Relaxed surfaces of KSbTe2 (R-3m)

Miller indices refer to the conventional cell with roughly a = 4.5 Å, c = 24.9 Å. A slab's termination, or an adsorbate's site, needn't be the most stable one. Unless it was free, the lattice is the bulk crystal's, which may come from another functional.

A (10-14) slab (5 K, 5 Sb and 10 Te atoms), relaxed in r2SCAN:
20
Lattice="4.478 0 0 0 9.7444 0 0 0 29.0772" pbc="T T F"
K 2.239 3.545 7.823
Te 0 6.297 7.836
Te 0 0.868 8.21
Sb 2.239 8.301 8.201
Te 2.239 8.379 11.039
Sb 0 0.885 11.139
K 0 5.638 11.224
Te 2.239 2.928 11.411
Te 0 0.665 14.392
Sb 2.239 2.814 14.539
K 2.239 7.686 14.539
Te 0 4.964 14.686
Te 2.239 2.7 17.666
Sb 0 4.744 17.938
K 0 9.735 17.854
Te 2.239 6.994 18.039
Te 0 4.761 20.867
Sb 2.239 7.072 20.876
Te 0 9.076 21.242
K 2.239 2.083 21.254

A (10-11) slab (8 K, 8 Sb and 16 Te atoms), relaxed in r2SCAN:
32
Lattice="8.6545 0 0 2.317 8.6511 0 0 0 30.8857" pbc="T T F"
Sb 5.805 5.416 8.168
Te 6.641 2.837 8.778
Te 7.864 7.16 8.846
K 0.034 0.055 9.387
K 9.712 4.29 9.584
Te 4.154 5.849 10.439
Te 2.986 1.508 10.694
Sb 5.378 3.031 11.577
Sb 6.622 7.645 11.598
Te 6.708 0.523 12.403
Te 7.869 4.846 12.647
K 2.292 6.351 13.485
K 1.13 2.007 13.563
Te 4.234 3.537 14.412
Te 5.366 7.798 14.449
Sb 6.65 5.172 15.271
Sb 5.48 0.85 15.615
Te 9.081 6.876 16.437
Te 7.896 2.486 16.473
K 2.346 4.016 17.323
K 3.501 8.323 17.401
Te 4.261 1.177 18.238
Te 5.422 5.5 18.483
Sb 6.752 2.992 19.309
Sb 7.825 7.029 19.288
Te 9.144 4.515 20.192
Te 7.976 0.174 20.447
K 2.418 1.733 21.302
K 3.442 5.968 21.498
Te 6.583 7.514 22.039
Te 5.489 3.186 22.108
Sb 6.325 0.607 22.717

A (10-17) slab (12 K, 12 Sb and 24 Te atoms), relaxed in r2SCAN:
48
Lattice="8.956 0 0 -2.239 12.2514 0 0 0 31.2464" pbc="T T F"
K 6.717 12.024 7.797
Te -0.007 9.709 8.715
Te 4.485 9.705 8.713
Sb 6.711 7.817 9.267
Sb 2.226 7.185 9.41
Te 0.034 5.357 9.533
Te 4.455 5.408 9.56
K 2.281 2.903 10.419
K 6.683 2.942 10.468
Te 4.488 0.298 11.216
Te -0.011 0.356 11.229
Sb 0.013 10.521 11.53
Sb 4.471 10.537 11.521
Te 6.726 8.359 12.048
Te 2.227 8.321 12.064
K -0.004 5.709 12.989
K 4.48 5.727 13.006
Te 2.235 3.135 13.946
Te 6.721 3.137 13.955
Sb 4.487 0.96 14.346
Sb -0.015 1.03 14.407
Te 0.006 11.154 14.733
Te 4.474 11.157 14.736
K 2.231 8.582 15.612
K 6.725 8.604 15.635
Te -0.006 6.032 16.513
Te 4.483 6.029 16.511
Sb 2.254 3.904 16.84
Sb 6.708 3.974 16.901
Te 0.004 1.799 17.301
Te 4.474 1.797 17.291
K 4.476 11.459 18.241
K 0.004 11.477 18.257
Te 2.23 8.827 19.199
Te 6.729 8.865 19.183
Sb 4.485 6.648 19.725
Sb -0.013 6.665 19.716
Te 2.25 4.578 20.018
Te 6.707 4.637 20.031
K -0.041 2.032 20.827
K 4.512 1.993 20.779
Te -0.034 11.829 21.713
Te 4.501 11.778 21.686
Sb 6.73 10 21.836
Sb 2.245 9.369 21.98
Te 0.007 7.477 22.532
Te 4.471 7.481 22.533
K 2.239 5.162 23.45

A (01-12) slab (8 K, 8 Sb and 16 Te atoms), relaxed in r2SCAN:
32
Lattice="8.6545 0 0 0 8.956 0 0 0 30.364" pbc="T T F"
K 0.096 0.138 7.791
Sb 4.452 6.688 8.298
Te 5.664 8.933 9.412
Te 5.51 4.445 9.553
Te 1.943 6.776 9.611
Te 1.867 2.235 9.793
Sb 3.05 0.182 11.392
K 7.462 6.652 11.399
K 7.528 2.273 11.465
Sb 3.181 4.367 11.536
Te 4.433 2.271 13.14
Te 4.44 6.622 13.304
Te 0.809 8.899 13.358
Te 0.729 4.502 13.474
Sb 2.124 6.702 15.083
K 6.346 8.92 15.112
Sb 1.896 2.224 15.281
K 6.329 4.442 15.252
Te 3.291 0.024 16.89
Te 3.212 4.421 17.006
Te 8.235 2.144 17.06
Te 8.242 6.749 17.224
Sb 0.839 8.845 18.828
K 5.147 6.751 18.899
K 5.213 2.174 18.965
Sb 0.97 4.66 18.972
Te 2.154 6.713 20.571
Te 2.077 2.298 20.753
Te 7.165 8.923 20.811
Te 7.011 4.455 20.952
Sb 8.223 2.21 22.066
K 3.924 4.616 22.573
